Relaxed surfaces of Pd4GaGe3 (Pm)

Miller indices refer to the conventional cell with roughly a = 5.8 Å, b = 3.5 Å, c = 6.3 Å, beta = 90.2°. A slab's termination, or an adsorbate's site, needn't be the most stable one. Unless it was free, the lattice is the bulk crystal's, which may come from another functional.

A (011) slab (4 Ga, 12 Ge and 16 Pd atoms), relaxed in r2SCAN with the first 12 atoms held:
32
Lattice="5.7918 0 0 -0.0085 7.2514 0 0 0 25.3747" pbc="T T F"
Pd 0.034 0.235 10.98
Pd 2.86 3.885 10.993
Pd 2.908 0.904 11.343
Pd 5.777 4.533 11.345
Ge 1.046 2.362 12.135
Ge 1.819 6.02 12.152
Ga 4.708 0.739 13.223
Ge 3.974 4.365 13.223
Pd 2.86 2.233 14.034
Pd 0.025 5.835 14.021
Pd 5.777 2.882 14.386
Pd 2.899 6.504 14.384
Ge 3.949 0.356 7.322
Ga 4.747 3.987 7.478
Pd 0.011 1.787 8.104
Pd 2.88 5.459 8.12
Pd 2.957 2.485 8.315
Pd 5.732 6.156 8.332
Ge 1.829 0.364 9.023
Ge 1.105 3.967 9.023
Ga 4.702 2.392 10.257
Ge 3.987 6.033 10.261
Ge 1.055 0.705 15.107
Ge 1.811 4.353 15.136
Ga 4.704 6.453 16.316
Ge 3.973 2.812 16.373
Pd 2.803 0.668 16.99
Pd 0.081 4.275 17.029
Pd 2.881 4.999 17.244
Pd 0.024 1.387 17.252
Ge 1.011 6.447 18.025
Ge 1.885 2.818 18.109

A (101) slab (3 Ga, 9 Ge and 12 Pd atoms), relaxed in r2SCAN with the first 10 atoms held:
24
Lattice="3.4609 0 0 0 8.6168 0 0 0 26.1697" pbc="T T F"
Ge 0 0.876 10.463
Ge 1.73 3.025 11.423
Ge 1.73 6.638 12.006
Pd 1.73 0.501 12.266
Pd 0 4.792 12.253
Pd 1.73 3.029 13.911
Pd 0 7.273 13.881
Ga 0 1.157 14.103
Ge 0 4.775 14.747
Ge 1.73 6.924 15.706
Ge 1.73 7.571 7.224
Ge 1.73 2.707 7.742
Pd 0 0.81 7.981
Pd 1.73 5.19 8.073
Pd 0 3.323 9.588
Pd 1.73 7.75 9.674
Ga 0 5.841 9.775
Ge 1.73 1.925 16.354
Pd 0 0.05 16.463
Pd 1.73 4.432 16.561
Pd 0 2.578 18.02
Pd 1.73 7.044 18.209
Ga 0 5.151 18.325
Ge 0 0.215 18.965

A (10-1) slab (3 Ga, 9 Ge and 12 Pd atoms), relaxed in r2SCAN with the first 10 atoms held:
24
Lattice="3.4609 0 0 0 8.6054 0 0 0 26.1791" pbc="T T F"
Ga 0 3.427 10.461
Ge 1.73 1.324 11.429
Ge 1.73 6.273 12.066
Pd 0 8.123 12.239
Pd 1.73 3.797 12.306
Pd 1.73 1.301 13.922
Pd 0 5.615 13.904
Ge 0 3.131 14.124
Ga 0 8.14 14.75
Ge 1.73 6.037 15.718
Ge 1.73 5.318 7.221
Ge 1.73 1.621 7.797
Pd 0 3.499 7.966
Pd 1.73 7.716 8.09
Pd 0 0.943 9.596
Pd 1.73 5.204 9.698
Ge 0 7.057 9.769
Ge 1.73 2.351 16.392
Pd 0 4.232 16.491
Pd 1.73 8.465 16.604
Pd 0 1.702 18.074
Pd 1.73 5.967 18.192
Ge 0 7.827 18.442
Ga 0 4.067 18.979

A (001) slab (4 Ga, 12 Ge and 16 Pd atoms), relaxed in r2SCAN with the first 12 atoms held:
32
Lattice="5.7918 0 0 0 6.9217 0 0 0 26.0817" pbc="T T F"
Pd 2.868 0 11.083
Pd 2.868 3.461 11.083
Pd 5.786 0 11.821
Pd 5.786 3.461 11.821
Ge 3.983 1.73 12.569
Ge 3.983 5.191 12.569
Ge 1.827 0 13.512
Ge 1.827 3.461 13.512
Pd 0.034 1.73 14.242
Pd 0.034 5.191 14.242
Pd 2.908 1.73 15.003
Pd 2.908 5.191 15.003
Ge 1.419 6.921 7.228
Ge 2.099 3.457 7.384
Pd 0.158 1.973 7.988
Pd 0.158 4.943 7.983
Pd 2.916 1.453 8.603
Pd 2.918 5.463 8.597
Ga 4.418 3.459 9.194
Ga 4.861 6.918 9.312
Ge 1.083 1.724 10.31
Ge 1.09 5.199 10.306
Ga 4.679 3.464 15.718
Ga 4.67 6.918 15.721
Ge 0.91 5.19 16.759
Ge 1.505 1.729 16.969
Pd 2.869 3.788 17.523
Pd 2.864 6.591 17.536
Pd 5.659 0.298 18.027
Pd 5.662 3.161 18.028
Ge 3.721 1.731 18.667
Ge 4.507 5.189 18.8
